Relaxed structures from a DFT study of an N dangling bond (backed by two Si and one Ga) near the interface of Si3N4 on the polar faces of Al0.25Ga0.75N

They can include metastable forms and reference structures, such as a clean host or a free molecule. Learned potentials proposed many of the starting structures, and made any amorphous part.

A reaction's end (Al20Ga55H22N146Si50, net moment 1 μB), relaxed in r2SCAN:
293
Lattice="11.4786 0 0 -0.4415 11.4701 0 -0.3003 -0.2072 23.7841" pbc="T T T"
H 7.283 10.31 0.016
N 10.197 1.202 0.472
N 0.039 6.633 0.543
N 9.171 4.409 0.681
N 6.99 1.981 0.775
N 3.831 2.717 0.836
N 0.747 3.524 0.841
N 6.09 5.027 0.769
N 2.129 8.897 0.831
N 10.565 9.68 0.813
N 4.303 11.083 0.777
N 1.638 0.416 0.936
N 3.104 5.804 0.937
N 8.304 7.37 0.918
N 5.245 8.041 0.903
N 7.471 10.422 1.001
Ga 8.74 2.498 1.243
Al 0.407 1.678 1.35
Ga 10.14 7.859 1.331
Al 9.252 10.967 1.308
Ga 6.538 0.278 1.418
Ga 3.36 0.895 1.436
Ga 5.689 3.187 1.397
Ga 10.949 4.872 1.401
Ga 7.835 5.572 1.447
Al 4.764 6.269 1.448
Ga 1.795 7.048 1.369
Al 0.844 10.187 1.405
Ga 2.58 4.099 1.458
Ga 6.988 8.632 1.538
Ga 3.905 9.33 1.489
N 8.795 2.511 3.247
N 9.235 10.933 3.224
N 0.364 1.752 3.263
N 10.969 4.84 3.31
N 10.109 7.837 3.288
N 0.871 10.072 3.314
N 6.535 0.203 3.364
N 3.499 0.952 3.378
N 5.669 3.317 3.353
N 2.583 4.053 3.403
N 7.83 5.541 3.366
N 4.831 6.325 3.368
N 1.744 7.107 3.363
N 6.954 8.61 3.444
N 3.907 9.317 3.412
Ga 1.693 0.443 3.911
Ga 10.105 1.238 3.935
Ga 7.004 2.009 3.93
Al 3.05 5.824 3.923
Ga 10.556 9.645 3.922
Ga 3.91 2.75 3.986
Ga 0.812 3.512 3.963
Ga 9.207 4.28 3.95
Al 6.093 5.051 3.973
Ga -0.023 6.602 3.984
Ga 8.336 7.337 3.97
Al 5.224 8.075 4.01
Al 2.148 8.85 3.987
Ga 7.463 10.431 3.963
Ga 4.353 11.14 4.029
N 3.014 5.836 5.847
N 1.71 0.458 5.878
N 10.109 1.221 5.884
N 7 1.951 5.898
N 3.909 2.744 5.928
N 0.788 3.534 5.916
N 9.264 4.29 5.898
N 6.118 5.034 5.858
N -0.013 6.543 5.931
N 8.342 7.348 5.903
N 5.205 8.123 5.889
N 2.184 8.841 5.885
N 10.552 9.64 5.872
N 7.434 10.449 5.912
N 4.383 11.123 5.98
Al 6.562 0.206 6.531
Ga 8.774 2.488 6.514
Ga 5.683 3.25 6.537
Ga 2.582 4.043 6.52
Al 10.994 4.788 6.517
Ga 7.886 5.546 6.497
Ga 4.788 6.314 6.516
Al 1.737 7.087 6.484
Ga 10.125 7.854 6.507
Ga 6.991 8.639 6.501
Al 3.91 9.36 6.522
Ga 0.856 10.14 6.524
Ga 9.224 10.909 6.533
Ga 3.468 0.956 6.561
Ga 0.397 1.726 6.553
N 6.558 0.209 8.432
N 11.005 4.769 8.415
N 7.844 5.536 8.436
N 1.746 7.086 8.376
N 10.121 7.869 8.441
N 6.967 8.619 8.445
N 3.947 9.324 8.413
N 3.446 0.994 8.525
N 0.437 1.685 8.52
N 8.773 2.486 8.453
N 5.648 3.276 8.496
N 2.628 3.998 8.48
N 4.846 6.31 8.476
N 0.891 10.188 8.483
N 9.238 10.899 8.477
Ga 9.214 4.287 9.035
Al 6.122 5.024 9.049
Ga -0.016 6.577 9.008
Ga 8.328 7.347 8.996
Al 5.245 8.087 9.029
Ga 10.105 1.216 9.123
Ga 7 1.986 9.104
Al 3.915 2.749 9.101
Ga 0.859 3.497 9.125
Ga 3.04 5.805 9.085
Ga 2.177 8.851 9.104
Ga 10.604 9.659 9.113
Ga 7.457 10.407 9.096
Ga 4.338 11.13 9.072
Al 1.74 0.444 9.157
N 6.143 5.002 10.946
N 0.012 6.596 10.945
N 8.36 7.368 10.919
N 5.238 8.086 10.918
N 3.915 2.761 11.002
N 9.206 4.291 10.969
N 2.986 5.832 11.035
N 7.465 10.418 11.048
N 4.292 11.051 11.018
N 1.713 0.447 11.09
N 10.09 1.286 11.054
N 7.052 1.979 11.077
N 0.839 3.479 11.124
N 2.219 8.791 11.076
N 10.669 9.646 11.064
Ga 10.985 4.829 11.514
Ga 10.133 7.871 11.478
Ga 6.508 0.161 11.627
Al 8.804 2.543 11.616
Ga 5.682 3.229 11.631
Ga 7.876 5.608 11.561
Ga 4.802 6.277 11.553
Ga 7.01 8.618 11.553
Al 3.954 9.269 11.598
Ga 3.5 0.966 11.701
Al 0.362 1.69 11.658
Al 1.697 7.062 11.663
Ga 2.613 4.048 11.777
Ga 0.958 10.105 11.826
Ga 9.258 10.947 11.812
H 0.279 1.592 13.242
H 3.765 1.172 13.307
N 8.905 2.971 13.428
N 6.957 8.293 13.448
N 6.055 0.049 13.452
N 10.79 5.227 13.453
N 8.118 5.815 13.485
N 4.995 6.131 13.459
N 10.013 7.855 13.494
N 1.412 7.16 13.55
N 4.053 8.721 13.562
N 5.531 3.186 13.7
N 2.926 4.295 13.658
H 10.201 8.828 13.766
N 1.54 9.83 13.826
H -0.027 4.549 13.889
Si 9.144 4.581 13.95
H 4.267 9.661 13.943
N 8.905 0.132 14.002
H 6.503 3.401 13.951
Si 8.323 7.424 14.026
Si 5.464 7.64 14.048
Si -0.145 6.789 14.148
Si 4.532 4.676 14.205
H 0.41 2.674 14.289
Si 2.388 8.373 14.325
Si 5.483 1.38 14.439
H 9.238 11.074 14.422
Si 6.878 11.286 14.575
Si 8.741 1.785 14.664
N 0.521 3.417 14.999
Si 2.151 3.906 15.118
Si 0.874 10.626 15.115
N 7.117 1.493 15.211
N 1.471 0.828 15.392
N 10.647 10.638 15.547
N 9.2 4.364 15.618
N 3.345 2.738 15.707
N 8.464 7.916 15.703
N 4.578 0.447 15.791
N 10.048 1.877 15.838
N 5.679 7.669 15.763
N 6.515 10.203 15.813
N 4.684 4.84 15.943
N -0.391 6.812 15.876
Si 10.605 3.481 16.049
N 2.796 8.059 16.011
Si -0.158 0.814 16.148
Si 2.971 1.185 16.165
H 9.038 5.149 16.234
N 1.93 5.269 16.244
Si 7.008 8.63 16.302
Si 4.511 3.349 16.844
Si 9.791 7.608 16.765
Si 4.357 7.937 16.761
N 1.278 10.044 16.759
Si 5.208 10.877 16.804
H 6.365 2.057 16.911
Si 0.491 5.759 17.028
Si 3.425 5.404 17.053
Si -0.371 10.21 17.171
N 4.221 9.571 17.422
N 11.065 4.232 17.486
Si 2.49 9.172 17.467
N 5.657 2.364 17.592
H 6.796 6.054 17.692
N 2.54 1.377 17.807
N 10.293 8.926 17.808
N -0.171 0.32 17.874
N 9.379 6.449 17.94
N 6.829 0.131 18.045
N 4.037 6.707 17.956
N 7.077 8.777 18.014
N 3.463 4.017 18.055
H 1.966 0.65 18.208
H 8.749 2.149 18.489
N 0.591 6.759 18.453
Si 7.909 6.001 18.653
Si 7.351 10.374 18.744
Si 2.642 2.752 18.806
Si 10.049 3.895 18.926
Si 5.899 1.29 19.016
N 9.628 2.216 18.999
N 8.34 4.439 19.198
Si 10.55 6.524 19.232
N 2.082 8.857 19.201
Si 10.342 0.692 19.293
N 8.958 10.679 19.374
Si 10.092 9.308 19.513
Si 6.485 8.134 19.579
Si 4.258 6.286 19.681
N 4.956 -0.049 19.814
N 1.267 3.041 19.834
Si 1.588 7.278 19.811
N 10.91 4.994 19.945
N 3.78 2.322 19.994
N 5.408 4.914 20.02
N 2.547 5.869 20.138
N 7.483 6.87 20.105
N 4.877 7.931 20.129
N 6.38 2.489 20.235
N 9.883 7.779 20.178
N 6.62 9.763 20.178
Si 7.096 4.053 20.299
N 2.122 0.328 20.374
Si 1.7 10.074 20.447
Si 1.107 4.666 20.482
N -0.047 9.897 20.468
Si 4.876 3.383 20.616
Si 3.754 0.757 20.656
Si 4.763 9.748 20.661
Si 1.109 1.606 20.919
N 10.971 0.941 21.007
H -0.405 10.712 20.985
Si 8.679 7.381 21.331
N 0.689 7.379 21.426
H 0.149 8.244 21.387
N 3.121 9.884 21.537
Si 7.244 10.105 21.776
N 8.351 0.293 22.02
N 7.34 4.329 22.036
N 0.761 4.839 22.192
N 9.533 6.039 22.224
N 8.191 8.757 22.177
N 4.059 0.95 22.334
N 4.498 3.658 22.274
N 5.515 10.156 22.263
H 7.55 0.836 22.366
Si 9.794 1.262 22.382
N 1.657 2.305 22.401
N 10.1 3.043 22.38
H 5.468 6.147 22.399
Si -0.175 6.25 22.512
Si 8.949 4.411 22.692
Si 5.758 4.756 22.802
Si 4.037 10.836 22.814
Si 3.414 2.421 22.902
Si 0.361 3.357 22.904
H 1.906 8.669 23.594
H 10.212 9.449 23.573
H 7.946 7.316 23.691
H 4.975 7.89 23.667

A reaction's end (Al20Ga55H22N146Si50, net moment 1 μB), relaxed in HSE06:
293
Lattice="11.4786 0 0 -0.4415 11.4701 0 -0.3003 -0.2072 23.7841" pbc="T T T"
H 7.307 10.321 0.02
N 10.198 1.2 0.479
N 0.038 6.632 0.533
N 9.172 4.407 0.678
N 6.993 1.981 0.8
N 3.833 2.715 0.83
N 0.751 3.522 0.838
N 6.088 5.026 0.759
N 2.125 8.903 0.846
N 10.566 9.684 0.829
N 4.307 11.077 0.77
N 8.306 7.375 0.918
N 5.245 8.044 0.914
N 1.639 0.418 0.96
N 3.101 5.808 0.962
N 7.474 10.423 1.009
Ga 8.745 2.498 1.245
Ga 10.141 7.86 1.332
Al 9.254 10.972 1.323
Ga 6.54 0.275 1.423
Ga 3.366 0.894 1.437
Al 0.407 1.679 1.359
Ga 5.689 3.192 1.395
Ga 10.951 4.874 1.392
Ga 7.833 5.575 1.437
Ga 1.788 7.053 1.371
Al 0.841 10.192 1.426
Ga 2.58 4.096 1.456
Al 4.765 6.271 1.45
Ga 6.989 8.634 1.544
Ga 3.902 9.331 1.497
N 9.232 10.942 3.238
N 0.363 1.76 3.275
N 8.796 2.519 3.253
N 10.968 4.851 3.305
N 10.106 7.847 3.291
N 0.866 10.081 3.333
N 6.531 0.209 3.372
N 3.499 0.959 3.384
N 5.666 3.326 3.355
N 2.58 4.059 3.404
N 7.828 5.552 3.361
N 4.831 6.335 3.372
N 1.737 7.119 3.369
N 3.902 9.327 3.422
N 6.952 8.619 3.452
Ga 1.692 0.452 3.92
Ga 10.103 1.247 3.942
Ga 7.002 2.018 3.927
Ga 9.205 4.292 3.946
Al 3.046 5.836 3.915
Ga 10.552 9.652 3.932
Ga 3.908 2.759 3.987
Ga 0.807 3.526 3.963
Al 6.092 5.061 3.971
Ga -0.029 6.614 3.987
Ga 8.335 7.347 3.974
Al 5.22 8.085 4.015
Al 2.144 8.86 4
Ga 7.458 10.44 3.97
Ga 4.35 11.148 4.038
N 3.006 5.853 5.844
N 1.704 0.468 5.896
N 10.106 1.235 5.893
N 6.995 1.965 5.902
N 3.903 2.755 5.931
N 0.782 3.552 5.919
N 9.257 4.308 5.895
N 6.112 5.051 5.857
N -0.024 6.569 5.935
N 8.341 7.368 5.909
N 5.197 8.139 5.895
N 2.172 8.861 5.902
N 10.544 9.659 5.882
N 7.429 10.463 5.921
N 4.376 11.137 5.991
Al 6.556 0.221 6.534
Ga 8.772 2.506 6.51
Ga 5.676 3.268 6.53
Ga 2.58 4.061 6.513
Al 10.988 4.813 6.512
Ga 7.88 5.566 6.493
Ga 4.78 6.329 6.513
Al 1.728 7.103 6.489
Ga 10.119 7.881 6.53
Ga 6.983 8.651 6.503
Al 3.901 9.373 6.529
Ga 9.219 10.925 6.542
Ga 3.462 0.971 6.57
Ga 0.393 1.744 6.558
Ga 0.837 10.154 6.553
N 6.546 0.226 8.441
N 10.997 4.809 8.402
N 7.835 5.563 8.427
N 1.735 7.108 8.38
N 6.953 8.634 8.445
N 3.931 9.343 8.425
N 3.438 1.008 8.544
N 0.432 1.712 8.531
N 8.772 2.51 8.452
N 5.64 3.297 8.489
N 2.629 4.021 8.472
N 4.835 6.328 8.473
N 10.112 7.92 8.467
N 0.854 10.202 8.526
N 9.222 10.925 8.488
Ga 9.209 4.322 9.02
Al 6.117 5.047 9.048
Ga -0.033 6.616 9.022
Ga 8.322 7.368 9.013
Al 5.233 8.1 9.031
Ga 10.099 1.238 9.117
Ga 6.993 2.016 9.081
Al 3.909 2.774 9.101
Ga 0.853 3.544 9.1
Ga 3.031 5.829 9.087
Ga 2.158 8.868 9.116
Ga 7.444 10.415 9.084
Ga 4.329 11.141 9.073
Al 1.726 0.461 9.171
Ga 10.56 9.701 9.199
N 9.205 4.33 10.939
N 6.137 5.017 10.941
N -0.01 6.657 10.945
N 8.348 7.392 10.921
N 5.217 8.097 10.919
N 7.051 2.007 11.049
N 3.915 2.779 11.015
N 2.976 5.858 11.034
N 7.441 10.417 11.035
N 4.291 11.061 11.046
N 1.71 0.47 11.117
N 10.098 1.308 11.055
N 0.837 3.55 11.073
N 2.185 8.82 11.085
N 10.557 9.759 11.191
Ga 10.971 4.886 11.523
Ga 6.523 0.202 11.569
Al 0.377 1.78 11.592
Al 8.807 2.591 11.565
Ga 5.69 3.256 11.64
Ga 7.874 5.633 11.581
Ga 4.792 6.284 11.554
Ga 10.104 7.916 11.599
Ga 6.994 8.608 11.56
Al 3.931 9.263 11.614
Ga 3.502 0.987 11.655
Al 1.673 7.082 11.678
Ga 2.599 4.084 11.779
Ga 9.127 11.049 11.84
Ga 0.93 10.115 11.884
H 0.376 1.806 13.168
H 0.095 0.151 13.256
N 6.102 0.1 13.419
H 3.905 1.219 13.36
N 8.939 2.971 13.362
H 10.795 10.966 13.43
N 10.796 5.2 13.454
N 8.08 5.788 13.494
N 4.999 6.111 13.453
N 10 7.817 13.491
N 6.979 8.293 13.453
N 1.395 7.148 13.551
N 4.064 8.688 13.566
N 8.902 0.073 13.657
N 5.539 3.164 13.72
N 2.928 4.277 13.66
N 1.592 9.819 13.849
H -0.027 4.531 13.883
Si 9.145 4.576 13.934
H 6.507 3.365 13.983
Si 8.405 7.428 14.008
Si 5.495 7.612 14.044
H 4.239 9.605 13.998
Si -0.215 6.838 14.117
Si 4.531 4.661 14.206
H 0.433 2.674 14.299
Si 2.384 8.332 14.329
Si 5.353 1.341 14.388
Si 8.861 1.649 14.426
Si 6.987 11.15 14.445
N 7.175 1.366 15.038
N 0.53 3.388 15.032
Si 2.151 3.896 15.127
Si 0.879 10.573 15.145
N 1.461 0.791 15.368
N 9.185 4.323 15.599
N 10.671 10.571 15.605
N 10.044 1.809 15.72
N 3.352 2.704 15.685
N 8.468 7.866 15.717
N 4.584 0.42 15.766
N 5.694 7.641 15.755
N 6.554 10.174 15.758
N 4.67 4.818 15.939
N -0.391 6.787 15.871
Si 10.577 3.429 16.022
N 2.81 8.032 16.017
Si -0.182 0.748 16.119
Si 2.949 1.156 16.154
H 9.06 5.124 16.202
N 1.929 5.24 16.259
Si 7.034 8.593 16.284
Si 4.501 3.325 16.825
Si 9.81 7.597 16.756
Si 4.377 7.91 16.75
N 1.323 10.049 16.794
Si 5.245 10.85 16.759
H 6.374 2.032 16.91
Si 0.468 5.73 17.008
Si 3.422 5.385 17.058
Si -0.333 10.192 17.207
N 4.256 9.55 17.393
N 11.037 4.192 17.466
Si 2.526 9.148 17.467
N 5.653 2.335 17.56
H 6.805 6.054 17.691
N 2.54 1.359 17.794
N 10.329 8.897 17.829
N -0.166 0.319 17.875
N 9.397 6.437 17.943
N 6.83 0.119 18.011
N 3.478 3.989 18.05
N 4.051 6.687 17.955
N 7.08 8.773 17.999
H 1.948 0.643 18.187
N 0.6 6.723 18.445
H 8.681 2.148 18.647
Si 7.926 5.994 18.644
Si 7.357 10.362 18.726
Si 2.653 2.726 18.8
Si 10.047 3.884 18.906
Si 5.884 1.271 19
N 9.63 2.206 18.997
N 8.343 4.43 19.195
Si 10.56 6.51 19.23
N 2.107 8.83 19.198
Si 10.348 0.68 19.287
N 8.962 10.666 19.367
Si 10.098 9.289 19.51
Si 6.495 8.125 19.562
Si 4.267 6.273 19.675
N 4.969 -0.072 19.806
N 1.29 3.025 19.836
Si 1.597 7.251 19.79
N 10.918 4.972 19.935
N 3.81 2.285 19.968
N 5.415 4.9 20.025
N 2.56 5.85 20.13
N 7.489 6.86 20.095
N 4.889 7.922 20.119
N 6.389 2.481 20.206
N 9.89 7.764 20.186
N 6.627 9.754 20.165
Si 7.094 4.055 20.289
N 2.129 0.311 20.366
Si 1.712 10.053 20.432
Si 1.112 4.652 20.471
N -0.033 9.883 20.456
Si 4.886 3.36 20.605
Si 3.762 0.725 20.652
Si 4.776 9.734 20.652
Si 1.119 1.591 20.913
N 10.982 0.924 21.01
H -0.385 10.7 20.968
Si 8.678 7.364 21.323
N 0.692 7.352 21.402
H 0.149 8.213 21.351
N 3.137 9.885 21.523
Si 7.254 10.086 21.764
N 8.369 0.269 22.028
N 7.34 4.314 22.029
N 0.764 4.822 22.185
N 9.534 6.021 22.218
N 8.183 8.733 22.175
N 4.064 0.937 22.329
N 4.503 3.636 22.262
N 5.526 10.146 22.252
H 7.566 0.813 22.359
Si 9.807 1.248 22.383
N 1.662 2.291 22.4
N 10.102 3.027 22.387
H 5.457 6.132 22.387
Si -0.177 6.233 22.494
Si 8.951 4.397 22.687
Si 5.757 4.743 22.787
Si 4.05 10.826 22.804
Si 3.417 2.408 22.894
Si 0.362 3.343 22.898
H 1.894 8.687 23.61
H 10.223 9.463 23.591
H 7.952 7.336 23.694
H 4.976 7.892 23.679

A reaction's end (Al20Ga55H22N146Si50, net moment 1 μB), relaxed in HSE06:
293
Lattice="11.4786 0 0 -0.4415 11.4701 0 -0.3003 -0.2072 23.7841" pbc="T T T"
H 7.314 10.304 0.018
N 10.199 1.203 0.471
N 0.037 6.634 0.537
N 9.172 4.411 0.678
N 6.994 1.98 0.794
N 3.832 2.717 0.834
N 0.75 3.525 0.839
N 6.091 5.027 0.767
N 2.128 8.899 0.84
N 10.567 9.681 0.825
N 4.305 11.079 0.77
N 8.308 7.372 0.921
N 5.247 8.04 0.912
N 1.64 0.416 0.952
N 3.104 5.805 0.957
N 7.476 10.419 1.006
Ga 8.744 2.499 1.245
Ga 10.142 7.859 1.337
Al 9.257 10.969 1.318
Ga 6.542 0.273 1.417
Ga 3.366 0.895 1.435
Al 0.409 1.678 1.353
Ga 5.69 3.189 1.397
Ga 10.95 4.872 1.396
Ga 7.834 5.573 1.445
Ga 1.792 7.05 1.371
Al 0.845 10.188 1.419
Ga 2.581 4.096 1.46
Al 4.766 6.268 1.455
Ga 6.99 8.63 1.544
Ga 3.906 9.329 1.491
N 8.799 2.511 3.249
N 9.237 10.933 3.232
N 0.366 1.753 3.266
N 10.97 4.841 3.306
N 10.11 7.835 3.293
N 0.872 10.071 3.325
N 6.536 0.201 3.364
N 3.504 0.952 3.378
N 5.67 3.317 3.354
N 2.583 4.05 3.404
N 7.832 5.541 3.365
N 4.835 6.324 3.374
N 1.743 7.107 3.365
N 6.956 8.609 3.449
N 3.909 9.317 3.415
Ga 1.697 0.445 3.908
Ga 10.107 1.238 3.937
Ga 7.006 2.007 3.927
Al 3.051 5.824 3.92
Ga 10.557 9.642 3.927
Ga 3.913 2.75 3.988
Ga 0.811 3.515 3.963
Ga 9.209 4.28 3.951
Al 6.096 5.049 3.976
Ga -0.022 6.6 3.987
Ga 8.336 7.335 3.974
Al 5.225 8.074 4.013
Al 2.152 8.847 3.99
Ga 7.462 10.43 3.966
Ga 4.355 11.139 4.032
N 3.015 5.833 5.846
N 1.712 0.457 5.876
N 10.111 1.219 5.885
N 7.001 1.949 5.897
N 3.91 2.742 5.929
N 0.789 3.533 5.916
N 9.264 4.288 5.899
N 6.12 5.032 5.861
N -0.012 6.541 5.933
N 8.343 7.346 5.907
N 5.208 8.121 5.892
N 2.186 8.838 5.888
N 10.552 9.638 5.875
N 7.436 10.447 5.914
N 4.384 11.121 5.981
Al 6.564 0.205 6.532
Ga 8.775 2.485 6.514
Ga 5.684 3.247 6.536
Ga 2.583 4.041 6.518
Al 10.995 4.786 6.519
Ga 7.887 5.544 6.499
Ga 4.789 6.312 6.514
Al 1.739 7.083 6.484
Ga 10.126 7.851 6.51
Ga 6.992 8.638 6.503
Al 3.913 9.357 6.522
Ga 0.858 10.139 6.521
Ga 9.225 10.908 6.534
Ga 3.47 0.955 6.562
Ga 0.399 1.725 6.551
N 6.56 0.208 8.433
N 11.005 4.765 8.417
N 7.845 5.532 8.438
N 1.746 7.082 8.376
N 10.121 7.865 8.442
N 6.968 8.617 8.446
N 3.949 9.322 8.413
N 3.449 0.991 8.524
N 0.437 1.683 8.517
N 8.773 2.483 8.452
N 5.65 3.272 8.495
N 2.629 3.997 8.478
N 4.846 6.307 8.475
N 0.893 10.184 8.477
N 9.238 10.896 8.477
Ga 9.214 4.281 9.036
Ga -0.015 6.574 9.006
Ga 8.327 7.344 8.998
Al 5.246 8.083 9.028
Ga 10.106 1.214 9.12
Ga 7.001 1.985 9.105
Al 3.915 2.747 9.1
Ga 0.861 3.492 9.123
Al 6.121 5.021 9.051
Ga 3.042 5.802 9.086
Ga 2.178 8.848 9.099
Ga 10.606 9.656 9.108
Ga 7.456 10.405 9.097
Ga 4.341 11.127 9.072
Al 1.74 0.441 9.152
N 6.142 4.997 10.948
N 0.011 6.591 10.945
N 8.359 7.364 10.92
N 5.239 8.079 10.918
N 10.091 1.283 11.049
N 3.914 2.758 11.001
N 9.208 4.287 10.97
N 2.986 5.829 11.035
N 7.463 10.414 11.049
N 4.296 11.046 11.018
N 1.711 0.44 11.079
N 7.052 1.977 11.077
N 0.841 3.478 11.118
N 2.217 8.788 11.072
N 10.673 9.636 11.055
Ga 10.987 4.824 11.513
Ga 10.133 7.866 11.478
Ga 6.509 0.16 11.633
Al 0.364 1.686 11.648
Al 8.806 2.538 11.616
Ga 5.68 3.223 11.629
Ga 7.877 5.603 11.561
Ga 4.801 6.272 11.554
Ga 7.01 8.614 11.554
Al 3.953 9.263 11.59
Ga 3.496 0.959 11.697
Al 1.696 7.061 11.661
Ga 2.614 4.045 11.775
Ga 0.956 10.103 11.819
Ga 9.266 10.938 11.804
H 0.291 1.584 13.233
H 3.723 1.156 13.299
N 8.906 2.97 13.428
N 6.954 8.283 13.449
N 6.057 0.073 13.461
N 10.794 5.223 13.453
N 8.123 5.811 13.483
N 4.999 6.121 13.46
N 1.405 7.164 13.549
N 10.008 7.851 13.494
N 4.05 8.713 13.56
N 5.524 3.177 13.71
N 2.922 4.299 13.66
H 10.196 8.822 13.765
N 1.536 9.829 13.824
H -0.027 4.549 13.893
Si 9.15 4.579 13.944
H 4.267 9.65 13.938
N 8.902 0.145 14.02
H 6.494 3.399 13.955
Si 8.321 7.418 14.027
Si 5.461 7.632 14.046
Si -0.15 6.788 14.146
Si 4.524 4.671 14.211
H 0.419 2.673 14.303
Si 2.384 8.376 14.322
H 9.239 11.084 14.422
Si 5.501 1.396 14.459
Si 6.878 11.299 14.585
Si 8.748 1.793 14.672
N 0.527 3.419 15.006
Si 2.154 3.916 15.124
Si 0.877 10.628 15.115
N 7.124 1.503 15.227
N 1.475 0.829 15.397
N 10.652 10.645 15.548
N 9.205 4.361 15.612
N 3.344 2.747 15.708
N 8.46 7.914 15.703
N 4.585 0.467 15.794
N 10.058 1.883 15.84
N 5.676 7.671 15.76
N 6.513 10.209 15.815
N 4.672 4.843 15.947
N -0.398 6.811 15.873
Si 10.609 3.486 16.048
N 2.796 8.062 16.01
Si -0.151 0.816 16.149
Si 2.974 1.194 16.166
H 9.039 5.142 16.229
N 1.923 5.273 16.251
Si 7.005 8.634 16.296
Si 4.502 3.354 16.849
Si 9.788 7.608 16.763
Si 4.357 7.943 16.758
N 1.277 10.045 16.756
Si 5.209 10.885 16.805
H 6.355 2.057 16.915
Si 0.479 5.763 17.028
Si 3.417 5.41 17.056
Si -0.369 10.213 17.168
N 4.217 9.578 17.411
N 11.058 4.242 17.486
Si 2.49 9.172 17.459
N 5.645 2.365 17.593
H 6.794 6.064 17.698
N 2.537 1.388 17.804
N 10.291 8.927 17.802
N -0.168 0.32 17.873
N 9.381 6.45 17.941
N 6.816 0.137 18.046
N 4.032 6.715 17.955
N 7.073 8.784 18.01
N 3.463 4.025 18.062
H 1.962 0.662 18.204
N 0.586 6.765 18.448
H 8.748 2.16 18.51
Si 7.912 6.007 18.655
Si 7.344 10.38 18.737
Si 2.646 2.755 18.81
Si 10.05 3.905 18.924
Si 5.883 1.299 19.017
N 9.638 2.225 18.995
N 8.342 4.446 19.203
Si 10.549 6.531 19.233
N 2.083 8.858 19.194
Si 10.346 0.697 19.291
N 8.955 10.686 19.364
Si 10.088 9.314 19.502
Si 6.484 8.139 19.573
Si 4.255 6.293 19.676
N 4.956 -0.047 19.814
N 1.274 3.05 19.838
Si 1.584 7.281 19.801
N 10.914 5.001 19.944
N 3.788 2.316 19.991
N 5.406 4.921 20.029
N 2.545 5.877 20.134
N 7.481 6.875 20.104
N 4.877 7.938 20.122
N 6.378 2.501 20.229
N 9.876 7.788 20.175
N 6.619 9.767 20.172
Si 7.09 4.067 20.298
N 2.119 0.333 20.367
Si 1.7 10.077 20.434
Si 1.109 4.676 20.48
N -0.046 9.903 20.452
Si 4.877 3.384 20.617
Si 3.751 0.75 20.658
Si 4.765 9.757 20.653
Si 1.112 1.613 20.915
N 10.975 0.944 21.006
H -0.401 10.717 20.966
Si 8.674 7.385 21.326
N 0.677 7.375 21.407
H 0.132 8.235 21.359
N 3.123 9.898 21.523
Si 7.244 10.105 21.769
N 8.36 0.287 22.025
N 7.338 4.333 22.035
N 0.759 4.84 22.191
N 9.53 6.041 22.22
N 8.181 8.754 22.176
N 4.054 0.95 22.334
N 4.498 3.655 22.273
N 5.515 10.16 22.253
H 7.558 0.833 22.356
Si 9.8 1.261 22.385
N 1.658 2.308 22.4
N 10.1 3.042 22.385
H 5.458 6.145 22.399
Si -0.183 6.248 22.502
Si 8.949 4.412 22.692
Si 5.756 4.755 22.799
Si 4.039 10.838 22.807
Si 3.413 2.421 22.899
Si 0.359 3.358 22.902
H 1.898 8.68 23.604
H 10.22 9.456 23.587
H 7.954 7.323 23.696
H 4.977 7.882 23.677
